Relaxed structures: P-3m1 Ni2In3(10-10) on P-3m1 Ta2C(10-10)

4 cells of Ni2In3(10-10) on 6 of Ta2C(10-10), with [2-423] along [0001]; the film is strained by +3.6% and −3.8% in the plane and +0.5% along its normal. The learned potential PET-MAD placed the film on the substrate, for up to three pairs of terminations. DFT then relaxed up to 6 Å on each side of the interface, with the rest of the substrate held and the rest of the film rigid, and the same atoms of each slab alone.

The interface (30 C, 48 In, 32 Ni and 60 Ta atoms), relaxed in r2SCAN+rVV10:
170
Lattice="0 9.8703 0 -9.3079 -4.9352 0 0 0 40.96" pbc="T T F"
Ta -7.754 -3.61 6.648
Ta -7.754 1.325 6.648
Ta -4.651 1.325 6.648
Ta -1.549 1.325 6.648
Ta -4.651 6.26 6.648
Ta -1.549 6.26 6.648
C -9.307 -4.856 7.228
C -9.307 0.079 7.228
C -6.204 0.079 7.228
C -3.101 0.079 7.228
C -6.204 5.014 7.228
C -3.101 5.014 7.228
Ta -7.758 -1.164 8.13
Ta -4.655 -1.164 8.13
Ta -7.758 3.771 8.13
Ta -4.655 3.771 8.13
Ta -1.552 3.771 8.13
Ta -1.552 8.706 8.13
Ta -6.207 1.305 9.16
Ta -3.104 1.305 9.16
Ta -0.002 1.305 9.16
Ta -6.207 6.24 9.16
Ta -3.104 6.24 9.16
Ta -0.002 6.24 9.16
C -7.757 -0.004 9.973
C -4.654 -0.004 9.973
C -1.552 -0.004 9.973
C -7.757 4.931 9.973
C -4.654 4.931 9.973
C -1.552 4.931 9.973
Ta -6.207 -1.247 10.86
Ta -3.104 -1.247 10.86
Ta -6.207 3.688 10.86
Ta -3.104 3.688 10.86
Ta -0.002 3.688 10.86
Ta -0.002 8.623 10.86
Ta -7.757 -3.683 11.787
Ta -7.757 1.252 11.787
Ta -4.654 1.252 11.787
Ta -1.551 1.252 11.787
Ta -4.654 6.187 11.787
Ta -1.551 6.187 11.787
C -6.205 0 12.683
C -3.103 0 12.683
C 0 0 12.683
C -6.205 4.935 12.683
C -3.103 4.935 12.683
C 0 4.935 12.683
Ta -7.757 -1.252 13.579
Ta -4.654 -1.252 13.579
Ta -7.757 3.683 13.579
Ta -4.654 3.683 13.579
Ta -1.551 3.683 13.579
Ta -1.551 8.618 13.579
Ta -9.3 -3.694 14.497
Ta -6.21 1.244 14.501
Ta -3.103 1.246 14.492
Ta -6.207 6.183 14.501
Ta -3.108 6.17 14.498
Ta -0.004 6.183 14.491
C -7.756 -0.006 15.389
C -4.657 -0.009 15.393
C -1.553 -0.012 15.381
C -7.744 4.932 15.397
C -4.656 4.919 15.4
C -1.558 4.916 15.385
Ta -3.109 -1.306 16.227
Ta 0 3.637 16.225
Ta -9.296 3.664 16.249
Ta -6.208 -1.263 16.279
Ta -6.199 3.642 16.255
Ta -3.108 3.663 16.293
Ta -7.729 -3.708 17.245
Ta -7.794 1.225 17.218
Ta -4.643 1.205 17.21
Ta -1.541 1.219 17.185
Ta -4.693 6.144 17.222
Ta -1.545 6.128 17.19
C -3.122 -0.124 17.985
C -0.008 4.898 18.004
C -9.302 -4.926 18.087
C -6.219 -0.011 18.113
C -6.184 4.868 18.068
C -3.117 4.91 18.14
Ta -1.498 8.559 18.848
Ta -7.816 -1.226 18.936
Ta -4.708 -1.274 19.016
Ta -7.754 3.732 18.954
Ta -4.682 3.717 19.04
Ta -1.495 3.765 18.969
Ni -3.187 6.515 19.299
Ni -6.145 1.517 19.376
Ni -9.275 -3.46 19.463
In -2.935 1.309 19.725
In -8.808 1.403 20.115
In -6.498 6.1 20.164
Ni -2.89 -1.217 20.768
Ni -0.006 4.046 21.175
Ni -6.834 3.279 21.31
Ni -4.553 7.059 21.535
In -0.048 9.263 21.484
In -2.024 6.163 21.564
In -6.633 -1.2 21.652
In -2.641 3.397 21.68
In -4.985 1.445 21.797
Ni -2.207 0.777 22.047
In -5.109 4.729 22.733
In -7.71 1.205 22.949
In -0.166 2.176 22.884
In -2.865 -1.409 23.179
In -5.604 -2.445 24.15
Ni -7.909 -1.116 24.133
In -7.88 3.853 24.128
Ni -3.311 6.145 24.148
Ni -0.906 0.1 24.207
Ni -5.654 2.57 24.197
In -0.951 4.962 24.199
In -3.259 1.365 24.323
In -8.119 -3.513 25.508
Ni -3.441 -1.053 25.5
In -5.792 0.189 25.508
Ni -8.095 1.414 25.5
Ni -1.114 2.648 25.5
In -3.465 3.89 25.508
Ni -5.768 5.116 25.5
In -1.138 7.592 25.508
In -8.599 -0.786 26.77
In -1.618 0.448 26.77
In -6.272 2.915 26.77
In -3.945 6.616 26.77
Ni -9.103 -2.989 28.04
In -4.426 -0.53 28.034
Ni -6.776 0.712 28.04
In -9.079 1.937 28.034
In -2.099 3.171 28.034
Ni -4.449 4.414 28.04
In -6.753 5.639 28.034
Ni -2.123 8.115 28.04
In -6.972 -1.656 29.287
Ni -9.268 -0.422 29.288
Ni -2.287 0.812 29.288
In -4.645 2.046 29.287
Ni -6.941 3.28 29.288
In -9.299 4.513 29.287
In -2.318 5.747 29.287
Ni -4.614 6.981 29.288
In -2.751 -1.412 30.576
In -7.405 1.056 30.576
In -0.424 2.289 30.576
In -5.078 4.757 30.576
In -5.614 -2.335 31.768
Ni -7.959 -1.128 31.835
Ni -0.978 0.105 31.835
In -3.287 1.366 31.768
Ni -5.632 2.573 31.835
In -7.941 3.834 31.768
In -0.96 5.068 31.768
Ni -3.305 6.274 31.835
Ni -3.411 -1.041 33.096
Ni -8.065 1.426 33.096
Ni -1.084 2.66 33.096
Ni -5.738 5.128 33.096
In -8.073 -3.486 33.234
In -5.746 0.216 33.234
In -3.419 3.917 33.234
In -1.092 7.619 33.234
In -8.872 -0.616 34.386
In -1.891 0.617 34.386
In -6.545 3.085 34.386
In -4.218 6.786 34.386

The strained slab of P-3m1 Ni2In3(10-10) alone (48 In and 32 Ni atoms), relaxed in r2SCAN+rVV10:
80
Lattice="0 9.8703 0 -9.3079 -4.9352 0 0 0 28" pbc="T T F"
In -4.371 -0.635 7.067
In -9.025 1.832 7.067
In -2.043 3.067 7.069
In -6.698 5.533 7.068
Ni -9.009 -2.943 7.274
Ni -6.681 0.759 7.274
Ni -4.354 4.461 7.275
Ni -2.028 8.161 7.274
In -6.949 -1.654 8.107
In -4.623 2.048 8.107
In -9.277 4.514 8.108
In -2.295 5.749 8.111
Ni -9.249 -0.504 8.295
Ni -2.269 0.73 8.294
Ni -6.923 3.197 8.294
Ni -4.596 6.899 8.294
In -2.818 -1.445 9.626
In -7.471 1.022 9.626
In -0.489 2.255 9.626
In -5.145 4.723 9.626
In -5.654 -2.378 10.749
In -3.327 1.324 10.748
In -7.981 3.791 10.749
In -1 5.024 10.75
Ni -8.006 -1.163 10.866
Ni -1.025 0.071 10.866
Ni -5.679 2.539 10.866
Ni -3.351 6.24 10.866
In -8.162 -3.526 12.11
Ni -3.483 -1.067 12.102
In -5.835 0.175 12.11
Ni -8.137 1.401 12.102
Ni -1.157 2.635 12.102
In -3.508 3.877 12.11
Ni -5.811 5.102 12.102
In -1.181 7.578 12.11
In -8.642 -0.8 13.373
In -1.661 0.434 13.373
In -6.315 2.901 13.373
In -3.988 6.603 13.373
Ni -9.146 -3.003 14.643
In -4.468 -0.544 14.636
Ni -6.819 0.699 14.643
In -9.122 1.923 14.636
In -2.141 3.157 14.636
Ni -4.492 4.4 14.643
In -6.795 5.625 14.636
Ni -2.165 8.101 14.643
In -7.015 -1.67 15.89
Ni -2.33 0.798 15.89
In -4.688 2.032 15.89
Ni -6.984 3.266 15.89
Ni -0.003 4.5 15.89
In -2.361 5.733 15.89
Ni -4.657 6.967 15.89
In -0.034 9.434 15.89
In -2.793 -1.426 17.178
In -7.447 1.042 17.178
In -0.466 2.276 17.178
In -5.12 4.743 17.178
In -5.657 -2.349 18.37
Ni -8.002 -1.142 18.438
Ni -1.021 0.092 18.438
In -3.33 1.353 18.37
Ni -5.675 2.559 18.438
In -7.984 3.82 18.37
In -1.003 5.054 18.37
Ni -3.348 6.261 18.438
Ni -3.454 -1.055 19.698
Ni -8.107 1.413 19.698
Ni -1.127 2.646 19.698
Ni -5.781 5.114 19.698
In -8.116 -3.499 19.836
In -5.789 0.202 19.836
In -3.462 3.904 19.836
In -1.135 7.605 19.836
In -8.915 -0.63 20.988
In -1.934 0.604 20.988
In -6.588 3.071 20.988
In -4.261 6.773 20.988

The interface (30 C, 48 In, 32 Ni and 60 Ta atoms), relaxed in r2SCAN+rVV10:
170
Lattice="0 9.8703 0 -9.3079 -4.9352 0 0 0 40.96" pbc="T T F"
C -7.758 -0.133 6.517
C -4.655 -0.133 6.517
C -1.553 -0.133 6.517
C -7.758 4.803 6.517
C -4.655 4.803 6.517
C -1.553 4.803 6.517
Ta -6.207 -1.21 7.23
Ta -3.105 -1.21 7.23
Ta -6.207 3.725 7.23
Ta -3.105 3.725 7.23
Ta -0.002 3.725 7.23
Ta -0.002 8.66 7.23
Ta -7.759 -3.736 8.08
Ta -7.759 1.2 8.08
Ta -4.656 1.2 8.08
Ta -1.554 1.2 8.08
Ta -4.656 6.135 8.08
Ta -1.554 6.135 8.08
C -6.207 -0.016 9.015
C -3.104 -0.016 9.015
C -6.207 4.919 9.015
C -3.104 4.919 9.015
C -0.001 4.919 9.015
C -0.001 9.854 9.015
Ta -7.759 -1.266 9.964
Ta -4.656 -1.266 9.964
Ta -7.759 3.669 9.964
Ta -4.656 3.669 9.964
Ta -1.554 3.669 9.964
Ta -1.554 8.604 9.964
Ta -6.206 1.255 10.809
Ta -3.104 1.255 10.809
Ta -0.001 1.255 10.809
Ta -6.206 6.19 10.809
Ta -3.104 6.19 10.809
Ta -0.001 6.19 10.809
C -7.757 0 11.713
C -4.654 0 11.713
C -1.551 0 11.713
C -7.757 4.935 11.713
C -4.654 4.935 11.713
C -1.551 4.935 11.713
Ta -6.205 -1.252 12.609
Ta -3.103 -1.252 12.609
Ta -6.205 3.683 12.609
Ta -3.103 3.683 12.609
Ta 0 3.683 12.609
Ta 0 8.618 12.609
Ta -7.757 -3.683 13.504
Ta -7.757 1.252 13.504
Ta -4.654 1.252 13.504
Ta -1.551 1.252 13.504
Ta -4.654 6.187 13.504
Ta -1.551 6.187 13.504
C -9.304 -0.01 14.389
C -6.208 -0.003 14.398
C -3.106 0 14.402
C -9.301 4.924 14.395
C -6.208 4.937 14.403
C -3.108 4.933 14.39
Ta -7.754 -1.269 15.306
Ta -4.661 -1.239 15.308
Ta -7.748 3.68 15.325
Ta -4.663 3.692 15.308
Ta -1.552 3.674 15.271
Ta -1.546 8.607 15.285
Ta -3.088 1.242 16.209
Ta -0.029 1.225 16.191
Ta -6.192 1.263 16.18
Ta -6.192 6.201 16.191
Ta -3.093 6.187 16.186
Ta -0.017 6.178 16.173
C -7.763 -0.039 17.05
C -4.658 0.034 17.133
C -1.547 -0.047 17.085
C -7.759 4.916 17.087
C -1.561 4.912 17.069
C -4.643 4.997 17.11
Ta -3.115 -1.311 17.891
Ta -3.119 3.649 17.89
Ta -0.051 3.626 17.959
Ta 0.001 8.592 18.023
Ta -6.201 -1.179 18.061
Ta -6.178 3.776 18.062
Ta -7.785 -3.47 18.657
Ta -7.76 1.315 18.676
Ta -1.492 6.117 18.849
Ta -4.645 1.449 18.852
Ta -4.542 6.258 18.898
Ta -1.571 0.998 18.983
Ni -8.744 -0.444 20.199
Ni -1.788 8.447 20.194
Ni -4.396 4.066 20.266
Ni -6.641 2.865 20.352
In -4.303 -0.946 20.508
In -1.924 3.407 20.522
Ni -9.115 -2.915 20.608
Ni -6.452 0.445 20.578
In -6.574 5.374 20.926
In -9.083 2 21.086
Ni -2.26 0.894 21.523
In -2.487 5.923 21.652
In -7.057 -1.741 21.781
In -9.28 4.676 21.756
In -4.645 1.927 21.869
Ni -4.747 6.911 22.003
In -2.722 -1.298 23.007
In -7.243 1.035 23.06
In -0.467 2.426 23.068
In -4.88 4.625 23.095
Ni -0.837 0.129 24.341
In -3.146 1.338 24.337
In -7.812 3.8 24.289
In -0.845 5.105 24.274
Ni -3.167 6.327 24.285
In -5.538 -2.375 24.374
Ni -7.892 -1.123 24.374
Ni -5.503 2.55 24.394
In -8.022 -3.488 25.605
Ni -3.343 -1.029 25.598
In -5.695 0.213 25.605
Ni -7.997 1.439 25.598
Ni -1.016 2.673 25.598
In -3.368 3.915 25.605
Ni -5.67 5.14 25.598
In -1.041 7.616 25.605
In -8.502 -0.762 26.868
In -1.521 0.472 26.868
In -6.175 2.94 26.868
In -3.848 6.641 26.868
Ni -9.006 -2.964 28.137
In -4.328 -0.506 28.131
Ni -6.679 0.737 28.137
In -8.982 1.962 28.131
In -2.001 3.195 28.131
Ni -4.352 4.438 28.137
In -6.655 5.663 28.131
Ni -2.025 8.14 28.137
In -6.875 -1.631 29.385
Ni -9.17 -0.397 29.385
Ni -2.189 0.836 29.385
In -4.548 2.07 29.385
Ni -6.843 3.304 29.385
In -9.201 4.538 29.385
In -2.221 5.771 29.385
Ni -4.516 7.005 29.385
In -2.653 -1.387 30.673
In -7.307 1.08 30.673
In -0.326 2.314 30.673
In -4.98 4.781 30.673
In -5.517 -2.311 31.865
Ni -7.861 -1.104 31.933
Ni -0.88 0.13 31.933
In -3.19 1.391 31.865
Ni -5.535 2.597 31.933
In -7.844 3.858 31.865
In -0.863 5.092 31.865
Ni -3.208 6.299 31.933
Ni -3.313 -1.017 33.193
Ni -7.967 1.451 33.193
Ni -0.987 2.685 33.193
Ni -5.64 5.152 33.193
In -7.976 -3.461 33.331
In -5.649 0.24 33.331
In -3.321 3.942 33.331
In -0.995 7.643 33.331
In -8.775 -0.592 34.483
In -1.794 0.642 34.483
In -6.448 3.11 34.483
In -4.121 6.811 34.483

The interface (30 C, 48 In, 32 Ni and 60 Ta atoms), relaxed in r2SCAN+rVV10:
170
Lattice="0 9.8703 0 -9.3079 -4.9352 0 0 0 40.96" pbc="T T F"
Ta -6.208 -1.22 6.686
Ta -3.106 -1.22 6.686
Ta -6.208 3.715 6.686
Ta -3.106 3.715 6.686
Ta -0.003 3.715 6.686
Ta -0.003 8.65 6.686
Ta -7.757 -3.614 7.505
Ta -7.757 1.321 7.505
Ta -4.654 1.321 7.505
Ta -1.551 1.321 7.505
Ta -4.654 6.256 7.505
Ta -1.551 6.256 7.505
C -6.206 0.042 8.38
C -3.103 0.042 8.38
C -0.001 0.042 8.38
C -6.206 4.977 8.38
C -3.103 4.978 8.38
C -0.001 4.978 8.38
Ta -7.756 -1.234 9.245
Ta -4.654 -1.234 9.245
Ta -7.756 3.701 9.245
Ta -4.654 3.701 9.245
Ta -1.551 3.701 9.245
Ta -1.551 8.636 9.245
Ta -9.306 -3.686 10.192
Ta -9.306 1.249 10.192
Ta -6.204 1.25 10.192
Ta -3.101 1.249 10.192
Ta -6.204 6.185 10.192
Ta -3.101 6.185 10.192
C -7.755 0.003 11.058
C -4.652 0.003 11.058
C -1.55 0.003 11.058
C -7.755 4.938 11.058
C -4.652 4.938 11.058
C -1.55 4.938 11.058
Ta -6.205 -1.252 11.96
Ta -3.103 -1.252 11.96
Ta -6.205 3.683 11.96
Ta -3.103 3.683 11.96
Ta 0 3.683 11.96
Ta 0 8.618 11.96
Ta -7.757 -3.683 12.856
Ta -7.757 1.252 12.856
Ta -4.654 1.252 12.856
Ta -1.551 1.252 12.856
Ta -4.654 6.187 12.856
Ta -1.551 6.187 12.856
C -6.205 0 13.751
C -3.103 0 13.751
C 0 0 13.751
C -6.205 4.935 13.751
C -3.103 4.935 13.751
C 0 4.935 13.751
Ta -7.758 -1.255 14.638
Ta -4.655 -1.247 14.646
Ta -7.759 3.68 14.648
Ta -1.551 3.684 14.648
Ta -4.652 3.686 14.656
Ta -1.55 8.623 14.662
Ta -6.2 1.246 15.509
Ta -9.306 1.25 15.52
Ta -3.093 1.259 15.548
Ta -6.194 6.182 15.545
Ta -3.119 6.197 15.541
Ta -0.021 1.244 15.552
C -7.753 -0.032 16.425
C -4.666 -0.01 16.436
C -7.767 4.886 16.414
C -1.549 4.928 16.424
C -1.558 0.001 16.492
C -4.647 4.955 16.498
Ta -6.221 -1.274 17.37
Ta -9.293 -1.238 17.367
Ta -3.127 -1.238 17.358
Ta -6.201 3.709 17.372
Ta -3.087 3.708 17.357
Ta -0.023 8.61 17.438
Ta -7.774 -3.789 18.138
Ta -7.727 1.21 18.154
Ta -4.664 1.237 18.177
Ta -1.56 6.182 18.166
Ta -1.561 1.229 18.346
Ta -4.631 6.199 18.358
C -6.188 0.076 18.992
C -6.234 4.965 19.041
C -9.307 -4.923 19.056
C -3.182 0.117 19.096
C -3.031 5.02 19.126
C -0.027 5.111 19.084
Ni -4.715 -1.01 19.642
Ni -1.501 3.836 19.577
In -4.631 3.575 19.938
In -8.521 -2.063 20.131
In -2.016 8.309 20.141
Ni -9.175 1.899 20.209
Ni -6.72 6.006 20.536
Ni -2.577 5.782 20.843
Ni -0.026 0.16 20.906
In -6.837 0.895 20.985
In -2.282 1.57 21.318
In -7.203 3.63 21.587
In -4.638 7.046 21.587
Ni -6.803 -1.49 21.886
In -0.323 4.782 21.854
Ni -4.786 2.304 21.994
In -3.116 4.083 22.803
In -0.571 7.603 22.751
In -7.65 -3.614 22.914
In -4.904 -0.031 22.872
In -1.075 0.428 24.037
Ni -3.359 1.711 24.048
Ni -5.676 -2.109 24.164
In -7.96 -0.827 24.194
Ni -8.121 4.088 24.198
Ni -1.04 5.373 24.237
In -3.334 6.595 24.224
In -5.773 2.85 24.254
Ni -8.207 -3.203 25.416
In -3.577 -0.727 25.423
Ni -5.88 0.499 25.416
In -8.231 1.741 25.423
In -1.25 2.975 25.423
Ni -3.553 4.2 25.416
In -5.904 5.442 25.423
Ni -1.226 7.902 25.416
In -6.384 -1.702 26.686
In -4.057 1.999 26.686
In -8.711 4.467 26.686
In -1.73 5.701 26.686
In -9.191 -2.68 27.949
In -6.864 1.022 27.949
In -4.537 4.723 27.949
In -2.21 8.424 27.949
Ni -4.561 -0.203 27.956
Ni -9.215 2.264 27.956
Ni -2.234 3.498 27.956
Ni -6.888 5.966 27.956
Ni -7.053 -1.337 29.203
In -2.43 1.13 29.203
Ni -4.726 2.364 29.203
In -7.084 3.597 29.203
In -0.103 4.831 29.203
Ni -2.399 6.065 29.203
In -4.757 7.299 29.203
Ni -0.072 9.767 29.203
In -7.516 -3.561 30.492
In -5.189 0.14 30.492
In -2.862 3.841 30.492
In -0.535 7.543 30.492
In -8.053 -0.783 31.684
In -1.072 0.451 31.684
In -5.726 2.918 31.684
In -3.399 6.62 31.684
Ni -5.744 -2.044 31.751
Ni -3.417 1.657 31.751
Ni -8.071 4.125 31.751
Ni -1.09 5.359 31.751
Ni -8.177 -3.191 33.011
Ni -5.85 0.511 33.011
Ni -3.523 4.212 33.011
Ni -1.196 7.913 33.011
In -3.531 -0.7 33.149
In -8.185 1.768 33.149
In -1.204 3.002 33.149
In -5.858 5.469 33.149
In -6.657 -1.532 34.302
In -4.33 2.17 34.302
In -8.984 4.637 34.302
In -2.003 5.871 34.302
